Relaxed structures from a DFT study of these cases:
- isopropoxodimethylaluminium adsorbed on a full inhibitor layer of (dimethylamino)trimethylsilane (bound by SiMe3(NMe2) + H* → SiC3H9* + C2H7N; 2.7 per nm²) on amorphous Al2O3 with 7.2 OH per nm²
- the reaction O-H* + AlMe2(OiPr) → O-AlMe2* + iPrOH (AlMe2(OiPr) = isopropoxodimethylaluminium) at a full inhibitor layer of (dimethylamino)trimethylsilane (bound by SiMe3(NMe2) + H* → SiC3H9* + C2H7N; 2.7 per nm²) on amorphous Al2O3 with 7.2 OH per nm²
- the reaction O-H* + AlMe2(OiPr) → O-AlMe(OiPr)* + CH4 (AlMe2(OiPr) = isopropoxodimethylaluminium) at a full inhibitor layer of (dimethylamino)trimethylsilane (bound by SiMe3(NMe2) + H* → SiC3H9* + C2H7N; 2.7 per nm²) on amorphous Al2O3 with 7.2 OH per nm²
- the reaction O-[C3H9Si]* + AlMe2(OiPr) → O-AlMe(OiPr)* + [C3H9Si]Me (AlMe2(OiPr) = isopropoxodimethylaluminium) at a full inhibitor layer of (dimethylamino)trimethylsilane (bound by SiMe3(NMe2) + H* → SiC3H9* + C2H7N; 2.7 per nm²) on amorphous Al2O3 with 7.2 OH per nm²
- isopropoxodimethylaluminium adsorbed on a full inhibitor layer of (dimethylamino)trimethylsilane (bound by SiMe3(NMe2) + H* → SiC3H9* + C2H7N; 2.7 per nm²), less one molecule per cell, on amorphous Al2O3 with 7.2 OH per nm²
- the reaction O-H* + AlMe2(OiPr) → O-AlMe2* + iPrOH (AlMe2(OiPr) = isopropoxodimethylaluminium) at a full inhibitor layer of (dimethylamino)trimethylsilane (bound by SiMe3(NMe2) + H* → SiC3H9* + C2H7N; 2.7 per nm²), less one molecule per cell, on amorphous Al2O3 with 7.2 OH per nm²
- the reaction O-H* + AlMe2(OiPr) → O-AlMe(OiPr)* + CH4 (AlMe2(OiPr) = isopropoxodimethylaluminium) at a full inhibitor layer of (dimethylamino)trimethylsilane (bound by SiMe3(NMe2) + H* → SiC3H9* + C2H7N; 2.7 per nm²), less one molecule per cell, on amorphous Al2O3 with 7.2 OH per nm²
- the reaction O-[C3H9Si]* + AlMe2(OiPr) → O-AlMe(OiPr)* + [C3H9Si]Me (AlMe2(OiPr) = isopropoxodimethylaluminium) at a full inhibitor layer of (dimethylamino)trimethylsilane (bound by SiMe3(NMe2) + H* → SiC3H9* + C2H7N; 2.7 per nm²), less one molecule per cell, on amorphous Al2O3 with 7.2 OH per nm²

They can include metastable forms and reference structures, such as a clean host or a free molecule. Learned potentials proposed many of the starting structures, and made any amorphous part.

A slab (Al37C14H51O62Si3), relaxed in r2SCAN+rVV10 with the first 52 atoms held:
167
Lattice="10.3634 0 0 -0.0736 10.699 0 0 0 30" pbc="T T F"
H 0.559 4.656 6
H 9.607 0.713 6.199
H 5.632 10.403 6.731
O 0.467 5.129 6.829
O 9.748 10.666 6.761
H 9.216 6.821 7.071
O 5.081 10.394 7.52
H 5.85 3.325 7.611
H 1.074 0.032 7.696
O 8.667 6.339 7.703
O 9.895 2.857 7.856
O 7.309 9.059 7.923
O 7.394 1.112 8.008
O 5.21 2.731 8.013
O 2.407 3.369 8.13
Al 9.449 4.684 8.081
Al 1.776 5.05 8.104
O 2.843 6.349 8.106
Al 8.641 10.293 8.097
O 1.708 0.529 8.281
Al 1.059 2.227 8.485
Al 5.694 1.061 8.626
O 7.882 4.029 8.639
O 9.609 8.793 8.656
Al 8.473 2.212 8.85
Al 5.698 9.097 8.78
Al 8.071 7.672 8.858
O 3.776 9.044 9.201
Al 3.864 3.176 9.336
O 0.419 4.942 9.326
O 9.387 0.712 9.424
Al 3.141 7.388 9.432
O 4.031 1.361 9.509
O 6.329 7.542 9.528
Al 2.936 10.63 9.5
O 5.972 10.427 9.972
Al 6.879 4.149 10.114
O 0.801 2.328 10.245
O 5.134 4.168 10.174
Al 10.305 8.272 10.16
O 1.593 7.613 10.329
O 9.011 7.104 10.36
O 7.605 2.534 10.503
O 2.728 4.054 10.619
Al 0.226 0.58 10.739
O 4.096 6.629 10.674
Al 0.954 4.024 10.781
O 1.936 10.629 10.955
O 7.274 5.504 11.122
Al 5.875 6.843 11.183
O 9.971 9.604 11.252
Al 4.009 4.947 11.604
Al 5.862 10.091 11.633
Al 8.883 5.946 11.726
O 10.056 4.561 11.938
Al 8.027 1.792 12.073
Al 2.006 7.29 12.082
O 9.725 1.274 12.243
O 6.356 8.449 12.268
O 4.368 10.56 12.472
O 6.855 0.547 12.57
O 2.501 5.667 12.566
O 5.275 5.901 12.622
O 4.449 3.527 12.701
O 0.306 7.464 12.653
Al 2.527 10.39 12.688
Al 10.083 9.152 12.899
O 7.634 3.124 13.122
O 2.76 8.544 13.071
O 2.292 1.395 13.362
O 8.652 5.978 13.528
Al 5.992 3.292 13.58
O 0.861 10.23 13.569
Al 0.322 1.204 13.814
Al 3.501 2.52 13.778
Al 9.664 4.383 13.805
Al 5.439 0.218 13.974
Al 7.109 8.533 13.971
O 8.85 8.599 13.973
Al 2.273 5.403 14.301
Al 5.206 6.057 14.329
O 5.088 1.89 14.411
O 0.187 2.909 14.354
Al 10.005 7.055 14.398
O 0.57 5.512 14.508
H 1.619 3.346 14.798
O 2.586 3.706 14.756
O 5.94 4.487 14.91
O 3.577 6.506 14.858
O 6.542 7.076 14.851
Al 2.945 8.289 14.948
O 4.142 9.79 14.867
O 6.716 10.08 14.861
O 9.418 0.906 15.154
O 1.105 7.976 15.173
O 8.659 4.244 15.343
Al 7.728 5.738 15.475
H 4.4 9.823 15.8
Al 7.937 0.323 15.936
Al 9.313 2.646 15.85
O 9.038 6.889 15.992
H 1.057 7.915 16.138
H 2.271 0.545 16.232
O 7.503 2.083 16.295
H 8.793 7.713 16.433
Al 6.367 3.461 16.499
O 3.113 8.401 16.72
H 4.058 2.36 16.807
H 5.002 0.511 17.038
H 2.231 5.054 17.05
H 0.677 5.914 17.016
H 6.253 7.809 16.981
H 0.841 10.475 17.032
O 6.969 5.126 17.093
C 1.916 0.175 17.203
O 10.29 2.878 17.253
O 8.091 10.009 17.314
C 4.682 3.041 17.387
H 5.006 5.746 17.421
H 4.079 3.935 17.556
C 1.369 5.36 17.649
Si 3.09 9.616 17.804
H 1.819 1.045 17.851
C 5.986 5.858 17.901
C 6.337 7.318 17.946
H 5.596 9.822 17.898
C 4.75 10.505 17.853
H 0.32 8.577 18.209
H 7.348 7.436 18.33
H 4.822 2.572 18.361
Si 0.491 3.885 18.399
H 1.741 6.034 18.426
H 9.408 7.444 18.639
H 5.655 7.815 18.632
H 10.248 1.085 18.746
H 4.85 0.413 18.762
H 8.74 5.077 18.79
C 9.846 8.411 18.89
Si 8.633 9.838 18.855
H 2.581 2.654 19.03
H 5.869 4.203 19.308
C 5.939 5.287 19.305
C 9.451 4.558 19.436
C 9.529 0.689 19.455
C 2.834 8.972 19.541
H 8.784 1.469 19.63
C 1.724 3.074 19.558
H 2.202 8.085 19.567
H 5.06 5.68 19.823
H 6.83 5.574 19.864
H 10.268 8.314 19.894
H 8.909 3.77 19.963
H 3.798 8.71 19.986
H 6.415 10.062 20.03
H 6.386 1.901 20.237
H 1.282 2.295 20.18
H 2.113 3.85 20.227
H 9.818 5.27 20.181
C 7.333 9.493 20.172
H 2.377 9.732 20.181
H 7.07 8.443 20.292
H 10.034 0.498 20.407
H 4.811 2.337 20.946
H 7.768 9.827 21.119
C 5.859 2.133 21.162
H 6.312 3.009 21.623
H 5.934 1.283 21.838

A slab (Al37C13H47O62Si3), relaxed in r2SCAN+rVV10 with the first 52 atoms held:
162
Lattice="10.3634 0 0 -0.0736 10.699 0 0 0 30" pbc="T T F"
H 0.559 4.656 6
H 9.607 0.713 6.199
H 5.632 10.403 6.731
O 0.467 5.129 6.829
O 9.748 10.666 6.761
H 9.216 6.821 7.071
O 5.081 10.394 7.52
H 5.85 3.325 7.611
H 1.074 0.032 7.696
O 8.667 6.339 7.703
O 9.895 2.857 7.856
O 7.309 9.059 7.923
O 7.394 1.112 8.008
O 5.21 2.731 8.013
O 2.407 3.369 8.13
Al 9.449 4.684 8.081
Al 1.776 5.05 8.104
O 2.843 6.349 8.106
Al 8.641 10.293 8.097
O 1.708 0.529 8.281
Al 1.059 2.227 8.485
Al 5.694 1.061 8.626
O 7.882 4.029 8.639
O 9.609 8.793 8.656
Al 8.473 2.212 8.85
Al 5.698 9.097 8.78
Al 8.071 7.672 8.858
O 3.776 9.044 9.201
Al 3.864 3.176 9.336
O 0.419 4.942 9.326
O 9.387 0.712 9.424
Al 3.141 7.388 9.432
O 4.031 1.361 9.509
O 6.329 7.542 9.528
Al 2.936 10.63 9.5
O 5.972 10.427 9.972
Al 6.879 4.149 10.114
O 0.801 2.328 10.245
O 5.134 4.168 10.174
Al 10.305 8.272 10.16
O 1.593 7.613 10.329
O 9.011 7.104 10.36
O 7.605 2.534 10.503
O 2.728 4.054 10.619
Al 0.226 0.58 10.739
O 4.096 6.629 10.674
Al 0.954 4.024 10.781
O 1.936 10.629 10.955
O 7.274 5.504 11.122
Al 5.875 6.843 11.183
O 9.971 9.604 11.252
Al 4.009 4.947 11.604
Al 5.863 10.092 11.634
Al 8.883 5.946 11.725
O 10.056 4.561 11.937
Al 8.026 1.793 12.073
Al 2.006 7.291 12.082
O 9.724 1.273 12.242
O 6.358 8.449 12.268
O 4.367 10.556 12.473
O 6.854 0.55 12.57
O 2.5 5.667 12.565
O 5.277 5.901 12.623
O 4.45 3.526 12.701
O 0.306 7.466 12.654
Al 2.526 10.388 12.689
Al 10.082 9.152 12.899
O 7.636 3.126 13.123
O 2.761 8.543 13.071
O 2.29 1.395 13.36
O 8.654 5.982 13.527
Al 5.993 3.291 13.581
O 0.861 10.229 13.568
Al 0.322 1.204 13.812
Al 3.5 2.52 13.775
Al 9.661 4.385 13.804
Al 5.433 0.217 13.976
Al 7.109 8.53 13.972
O 8.849 8.6 13.977
Al 2.273 5.402 14.3
Al 5.208 6.054 14.33
O 5.086 1.89 14.411
O 0.185 2.91 14.351
Al 10.005 7.055 14.399
O 0.57 5.512 14.508
H 1.619 3.345 14.795
O 2.585 3.704 14.753
O 5.934 4.482 14.914
O 3.578 6.504 14.855
O 6.544 7.073 14.857
Al 2.945 8.287 14.947
O 4.124 9.805 14.875
O 6.71 10.078 14.857
O 9.418 0.905 15.151
O 1.105 7.976 15.172
O 8.66 4.248 15.345
Al 7.731 5.741 15.489
Al 9.316 2.648 15.847
H 4.371 9.845 15.811
Al 7.931 0.329 15.927
O 9.043 6.89 16
H 1.062 7.909 16.137
H 2.233 0.499 16.239
O 7.503 2.086 16.286
H 8.8 7.714 16.443
Al 6.365 3.459 16.497
O 3.114 8.382 16.718
H 4.072 2.333 16.822
H 2.275 5.005 17.014
H 0.746 5.912 17.011
H 6.221 7.781 16.997
H 4.991 0.47 17.094
O 6.972 5.119 17.099
H 0.805 10.437 17.051
C 1.882 0.135 17.215
O 10.297 2.877 17.247
O 8.065 10.032 17.317
C 4.692 3.021 17.399
H 5.001 5.691 17.453
H 4.077 3.903 17.581
C 1.431 5.332 17.629
Si 3.058 9.579 17.818
H 1.792 1.008 17.858
C 5.983 5.827 17.921
C 4.707 10.478 17.914
C 6.286 7.297 17.967
H 5.555 9.803 18.007
H 0.206 8.576 18.3
H 4.85 2.548 18.369
Si 0.518 3.881 18.386
H 1.835 5.989 18.404
H 7.271 7.461 18.397
H 5.548 7.767 18.615
H 4.765 0.401 18.812
H 10.274 1.066 18.78
H 8.795 5.125 18.757
H 9.275 7.474 18.751
Si 8.557 9.901 18.877
H 2.586 2.626 19.044
C 9.726 8.44 18.981
H 5.928 4.167 19.33
C 5.969 5.254 19.327
C 9.494 4.6 19.41
C 9.498 0.734 19.46
H 2.092 8.052 19.547
C 2.764 8.91 19.539
H 8.783 1.554 19.559
C 1.727 3.058 19.559
H 8.935 3.833 19.95
H 5.087 5.624 19.854
H 6.858 5.568 19.874
H 10.141 8.365 19.99
H 3.713 8.597 19.983
H 9.877 5.315 20.144
H 6.582 8.816 20.109
H 1.268 2.285 20.176
H 2.115 3.83 20.231
H 2.339 9.677 20.192
C 7.21 9.701 20.168
H 6.562 10.579 20.191
H 9.939 0.558 20.446
H 7.729 9.668 21.132

A slab (Al37C14H51O62Si3), relaxed in r2SCAN+rVV10 with the first 52 atoms held:
167
Lattice="10.3634 0 0 -0.0736 10.699 0 0 0 30" pbc="T T F"
H 0.559 4.656 6
H 9.607 0.713 6.199
H 5.632 10.403 6.731
O 0.467 5.129 6.829
O 9.748 10.666 6.761
H 9.216 6.821 7.071
O 5.081 10.394 7.52
H 5.85 3.325 7.611
H 1.074 0.032 7.696
O 8.667 6.339 7.703
O 9.895 2.857 7.856
O 7.309 9.059 7.923
O 7.394 1.112 8.008
O 5.21 2.731 8.013
O 2.407 3.369 8.13
Al 9.449 4.684 8.081
Al 1.776 5.05 8.104
O 2.843 6.349 8.106
Al 8.641 10.293 8.097
O 1.708 0.529 8.281
Al 1.059 2.227 8.485
Al 5.694 1.061 8.626
O 7.882 4.029 8.639
O 9.609 8.793 8.656
Al 8.473 2.212 8.85
Al 5.698 9.097 8.78
Al 8.071 7.672 8.858
O 3.776 9.044 9.201
Al 3.864 3.176 9.336
O 0.419 4.942 9.326
O 9.387 0.712 9.424
Al 3.141 7.388 9.432
O 4.031 1.361 9.509
O 6.329 7.542 9.528
Al 2.936 10.63 9.5
O 5.972 10.427 9.972
Al 6.879 4.149 10.114
O 0.801 2.328 10.245
O 5.134 4.168 10.174
Al 10.305 8.272 10.16
O 1.593 7.613 10.329
O 9.011 7.104 10.36
O 7.605 2.534 10.503
O 2.728 4.054 10.619
Al 0.226 0.58 10.739
O 4.096 6.629 10.674
Al 0.954 4.024 10.781
O 1.936 10.629 10.955
O 7.274 5.504 11.122
Al 5.875 6.843 11.183
O 9.971 9.604 11.252
Al 4.009 4.947 11.604
Al 5.874 10.118 11.638
Al 8.892 5.922 11.699
O 10.071 4.55 11.959
Al 7.998 1.813 12.094
Al 2.001 7.283 12.083
O 9.722 1.311 12.207
O 6.369 8.457 12.191
O 4.382 10.549 12.497
O 6.87 0.542 12.591
O 2.477 5.653 12.568
O 5.238 5.97 12.611
O 0.297 7.449 12.681
Al 2.549 10.403 12.697
O 4.48 3.607 12.814
Al 10.101 9.148 12.902
O 2.756 8.535 13.076
O 7.577 3.109 13.172
O 2.289 1.45 13.299
O 8.636 5.938 13.499
O 0.892 10.24 13.533
Al 0.366 1.224 13.724
Al 3.494 2.555 13.799
Al 5.998 3.346 13.821
Al 9.715 4.355 13.836
Al 7.082 8.539 13.866
Al 5.371 0.248 14.029
O 8.829 8.619 13.959
Al 2.263 5.405 14.303
Al 5.144 6.165 14.31
O 0.21 2.885 14.382
Al 9.963 7.055 14.446
O 5.044 1.915 14.499
O 0.562 5.527 14.556
O 2.583 3.723 14.816
O 6.507 7.162 14.768
O 6.616 10.001 14.812
H 1.63 3.352 14.878
O 6.025 4.739 14.93
O 3.508 6.563 14.868
Al 2.852 8.345 14.95
O 3.846 10.03 14.891
O 9.419 0.833 14.957
Al 7.644 5.636 15.072
O 1.005 8.041 15.203
O 8.625 4.163 15.321
Al 8.019 10.682 15.738
Al 9.228 2.519 15.767
H 3.781 10.262 15.829
O 8.853 6.755 15.926
H 0.921 8.144 16.161
H 8.539 7.594 16.312
O 7.61 1.615 16.355
O 3.007 8.475 16.71
O 8.428 9.46 16.895
H 6.177 7.886 17.141
H 7.346 1.893 17.253
O 10.055 2.714 17.278
H 5.211 6.444 17.521
H 5.23 10.587 17.487
H 1.133 9.879 17.594
H 0.344 0.689 17.912
C 5.473 7.453 17.855
Si 3.948 8.522 18.03
H 10.262 7.165 18.187
H 3.754 0.297 18.253
C 4.521 10.296 18.272
C 0.422 10.365 18.269
Si 9.178 9.426 18.361
H 5.61 4.334 18.555
Al 9.353 3.339 18.666
O 7.727 2.79 18.844
H 8.622 7.048 18.817
H 5.984 7.358 18.818
C 9.531 7.656 18.834
H 2.093 1.931 19.122
H 5.039 10.437 19.223
H 2.656 6.88 19.337
H 0.903 10.416 19.251
H 7.788 0.446 19.401
H 3.744 2.474 19.39
C 2.991 7.907 19.514
C 6.004 4.297 19.572
H 0.62 5.089 19.553
H 5.983 2.157 19.662
H 2.399 3.562 19.709
H 6.712 5.121 19.698
H 2.106 8.509 19.725
C 8.053 10.142 19.668
C 2.727 2.523 19.786
C 6.704 2.973 19.817
H 7.172 9.51 19.803
H 9.929 7.628 19.852
C 10.169 4.504 19.984
H 5.175 4.448 20.267
H 9.445 5.205 20.403
H 3.617 7.897 20.412
H 8.565 10.206 20.633
H 0.218 3.929 20.816
C 7.249 2.861 21.232
H 3.465 10.323 21.153
H 0.561 0.615 21.33
H 7.792 1.922 21.36
H 4.867 0.727 21.512
H 7.924 3.69 21.456
Si 2.675 1.919 21.561
C 3.839 0.467 21.781
C 0.951 1.349 22.041
H 6.434 2.884 21.958
H 0.233 2.17 22.092
H 4.198 3.669 22.477
H 2.514 4.17 22.597
C 3.188 3.316 22.701
H 3.844 0.122 22.818
H 0.969 0.873 23.025
H 3.172 3.005 23.748

A slab (Al37C10H39O62Si2), relaxed in r2SCAN+rVV10 with the first 52 atoms held:
150
Lattice="10.3634 0 0 -0.0736 10.699 0 0 0 30" pbc="T T F"
H 0.559 4.656 6
H 9.607 0.713 6.199
H 5.632 10.403 6.731
O 0.467 5.129 6.829
O 9.748 10.666 6.761
H 9.216 6.821 7.071
O 5.081 10.394 7.52
H 5.85 3.325 7.611
H 1.074 0.032 7.696
O 8.667 6.339 7.703
O 9.895 2.857 7.856
O 7.309 9.059 7.923
O 7.394 1.112 8.008
O 5.21 2.731 8.013
O 2.407 3.369 8.13
Al 9.449 4.684 8.081
Al 1.776 5.05 8.104
O 2.843 6.349 8.106
Al 8.641 10.293 8.097
O 1.708 0.529 8.281
Al 1.059 2.227 8.485
Al 5.694 1.061 8.626
O 7.882 4.029 8.639
O 9.609 8.793 8.656
Al 8.473 2.212 8.85
Al 5.698 9.097 8.78
Al 8.071 7.672 8.858
O 3.776 9.044 9.201
Al 3.864 3.176 9.336
O 0.419 4.942 9.326
O 9.387 0.712 9.424
Al 3.141 7.388 9.432
O 4.031 1.361 9.509
O 6.329 7.542 9.528
Al 2.936 10.63 9.5
O 5.972 10.427 9.972
Al 6.879 4.149 10.114
O 0.801 2.328 10.245
O 5.134 4.168 10.174
Al 10.305 8.272 10.16
O 1.593 7.613 10.329
O 9.011 7.104 10.36
O 7.605 2.534 10.503
O 2.728 4.054 10.619
Al 0.226 0.58 10.739
O 4.096 6.629 10.674
Al 0.954 4.024 10.781
O 1.936 10.629 10.955
O 7.274 5.504 11.122
Al 5.875 6.843 11.183
O 9.971 9.604 11.252
Al 4.009 4.947 11.604
Al 5.875 10.118 11.638
Al 8.892 5.923 11.699
O 10.072 4.553 11.96
Al 7.998 1.813 12.094
Al 2.001 7.284 12.084
O 9.723 1.311 12.207
O 6.37 8.454 12.187
O 4.381 10.547 12.496
O 6.87 0.542 12.591
O 2.478 5.655 12.57
O 5.237 5.973 12.613
O 0.298 7.451 12.683
Al 2.549 10.402 12.695
O 4.482 3.608 12.815
Al 10.1 9.149 12.902
O 2.759 8.534 13.078
O 7.575 3.107 13.171
O 2.287 1.451 13.296
O 8.637 5.947 13.499
O 0.896 10.239 13.53
Al 0.369 1.223 13.724
Al 3.491 2.557 13.796
Al 5.999 3.341 13.827
Al 9.72 4.36 13.836
Al 7.081 8.529 13.862
Al 5.368 0.246 14.029
O 8.828 8.622 13.962
Al 2.265 5.408 14.305
Al 5.144 6.163 14.312
O 0.207 2.884 14.385
Al 9.964 7.059 14.448
O 5.035 1.912 14.499
O 0.565 5.531 14.557
O 2.58 3.724 14.815
O 6.507 7.158 14.774
O 6.607 9.987 14.801
H 1.626 3.353 14.874
O 6.026 4.738 14.931
O 3.509 6.565 14.874
O 3.846 10.03 14.893
O 9.428 0.821 14.954
Al 2.851 8.349 14.952
Al 7.646 5.639 15.073
O 1.005 8.043 15.202
O 8.629 4.171 15.313
Al 9.201 2.513 15.744
Al 8.009 10.682 15.714
H 3.78 10.258 15.832
O 8.856 6.759 15.932
O 7.554 1.627 16.244
H 0.925 8.15 16.16
H 8.537 7.595 16.32
O 2.991 8.492 16.713
O 8.41 9.492 16.908
H 7.236 1.972 17.102
H 6.134 8.032 17.163
O 9.958 2.66 17.296
H 5.373 4.259 17.603
H 5.27 6.547 17.613
H 5.144 0.006 17.693
H 5.024 2.534 17.719
H 1.116 9.807 17.715
H 0.371 0.662 17.907
C 5.469 7.583 17.904
Si 3.876 8.548 18.071
H 3.518 0.293 18.344
C 5.156 3.448 18.301
H 10.1 7.186 18.34
C 0.396 10.356 18.329
Si 9.112 9.489 18.397
C 4.322 10.344 18.41
O 7.479 2.988 18.571
Al 9.184 3.224 18.672
H 4.215 3.664 18.81
H 8.435 7.149 18.921
H 5.999 7.561 18.86
C 9.367 7.719 18.951
H 7.736 0.621 19.281
C 6.294 3.296 19.295
H 2.658 6.787 19.304
H 0.832 10.452 19.329
H 4.757 10.481 19.403
H 6.746 5.387 19.5
C 2.913 7.832 19.503
C 7.986 10.335 19.63
H 1.982 8.37 19.686
H 7.086 9.742 19.807
H 6.076 2.443 19.956
H 9.731 7.709 19.983
C 6.482 4.542 20.142
H 0.774 3.831 20.182
C 10.054 3.943 20.245
H 9.84 5.009 20.362
H 3.503 7.858 20.422
H 8.489 10.467 20.592
H 5.56 4.795 20.67
H 7.273 4.404 20.88
H 9.717 3.449 21.161

A slab (Al37C11H43O62Si2), relaxed in r2SCAN+rVV10 with the first 52 atoms held:
155
Lattice="10.3634 0 0 -0.0736 10.699 0 0 0 27.5" pbc="T T F"
H 0.559 4.656 6
H 9.607 0.713 6.199
H 5.632 10.403 6.731
O 0.467 5.129 6.829
O 9.748 10.666 6.761
H 9.216 6.821 7.071
O 5.081 10.394 7.52
H 5.85 3.325 7.611
H 1.074 0.032 7.696
O 8.667 6.339 7.703
O 9.895 2.857 7.856
O 7.309 9.059 7.923
O 7.394 1.112 8.008
O 5.21 2.731 8.013
O 2.407 3.369 8.13
Al 9.449 4.684 8.081
Al 1.776 5.05 8.104
O 2.843 6.349 8.106
Al 8.641 10.293 8.097
O 1.708 0.529 8.281
Al 1.059 2.227 8.485
Al 5.694 1.061 8.626
O 7.882 4.029 8.639
O 9.609 8.793 8.656
Al 8.473 2.212 8.85
Al 5.698 9.097 8.78
Al 8.071 7.672 8.858
O 3.776 9.044 9.201
Al 3.864 3.176 9.336
O 0.419 4.942 9.326
O 9.387 0.712 9.424
Al 3.141 7.388 9.432
O 4.031 1.361 9.509
O 6.329 7.542 9.528
Al 2.936 10.63 9.5
O 5.972 10.427 9.972
Al 6.879 4.149 10.114
O 0.801 2.328 10.245
O 5.134 4.168 10.174
Al 10.305 8.272 10.16
O 1.593 7.613 10.329
O 9.011 7.104 10.36
O 7.605 2.534 10.503
O 2.728 4.054 10.619
Al 0.226 0.58 10.739
O 4.096 6.629 10.674
Al 0.954 4.024 10.781
O 1.936 10.629 10.955
O 7.274 5.504 11.122
Al 5.875 6.843 11.183
O 9.971 9.604 11.252
Al 4.009 4.947 11.604
Al 8.891 5.926 11.7
Al 5.908 10.137 11.665
O 10.071 4.555 11.959
Al 8.043 1.801 12.074
Al 1.985 7.281 12.084
O 9.776 1.339 12.203
O 6.348 8.433 12.183
O 7.053 0.456 12.513
O 2.468 5.65 12.555
O 5.225 5.956 12.611
O 4.403 10.513 12.599
O 0.274 7.443 12.67
Al 2.531 10.383 12.685
O 4.493 3.579 12.809
Al 10.078 9.145 12.898
O 2.736 8.527 13.101
O 7.603 3.086 13.172
O 2.31 1.411 13.327
O 8.627 5.933 13.505
O 0.876 10.233 13.535
Al 0.377 1.228 13.727
Al 3.508 2.535 13.799
Al 6.015 3.297 13.807
Al 9.707 4.356 13.83
Al 7.058 8.521 13.846
O 8.808 8.622 13.964
Al 5.195 0.118 14.226
Al 2.253 5.377 14.28
Al 5.134 6.135 14.311
O 0.229 2.898 14.373
Al 9.932 7.056 14.446
O 5.046 1.86 14.497
O 0.562 5.549 14.548
H 1.607 3.33 14.83
O 2.575 3.707 14.786
O 6.493 7.139 14.758
O 6.583 9.976 14.799
O 6.023 4.701 14.918
O 3.481 6.543 14.865
O 9.429 0.85 14.96
Al 2.816 8.309 14.976
Al 7.631 5.626 15.087
O 3.818 9.87 15.129
O 0.948 8.091 15.209
O 8.636 4.162 15.329
Al 8.015 10.659 15.674
Al 9.228 2.525 15.774
O 8.843 6.747 15.93
H 0.632 8.664 15.921
H 3.967 10.116 16.141
O 7.606 1.603 16.292
H 8.537 7.576 16.345
H 2.58 1.211 16.49
H 4.057 2.193 16.672
O 8.5 9.47 16.833
O 2.907 8.175 16.851
H 6.962 1.84 16.962
H 0.649 5.667 17.138
H 2.399 7.404 17.138
C 3.236 1.713 17.208
O 10.139 2.649 17.231
H 6.484 7.919 17.261
H 5.415 6.529 17.499
H 2.069 4.694 17.584
O 4.368 10.343 17.553
H 2.644 2.486 17.694
H 0.482 0.624 17.828
H 1.157 9.707 17.784
C 1.117 5.096 17.946
C 5.718 7.5 17.915
C 3.783 0.733 18.225
H 8.217 5.009 18.159
Al 4.146 8.657 18.159
C 0.432 10.341 18.304
Si 9.103 9.577 18.37
Si 10.319 3.7 18.457
H 9.837 7.21 18.458
H 5.597 1.83 18.646
H 2.947 0.33 18.807
H 1.327 5.765 18.787
C 8.649 4.39 18.949
H 6.184 7.283 18.881
H 8.048 0.965 19.102
C 9.255 7.874 19.099
C 4.739 1.415 19.184
H 7.955 3.57 19.16
H 8.287 7.402 19.262
H 6.939 10.247 19.334
H 0.811 10.473 19.321
C 7.963 10.617 19.415
H 4.238 2.237 19.702
H 1.631 2.35 19.74
H 5.115 0.717 19.932
C 0.672 2.829 19.949
H 8.708 5.004 19.85
C 3.253 8.506 19.905
H 2.167 8.628 19.871
H 9.769 7.932 20.063
H -0.01 2.051 20.304
H 3.448 7.52 20.34
H 8.25 10.585 20.47
H 3.623 9.233 20.638
H 0.824 3.535 20.77
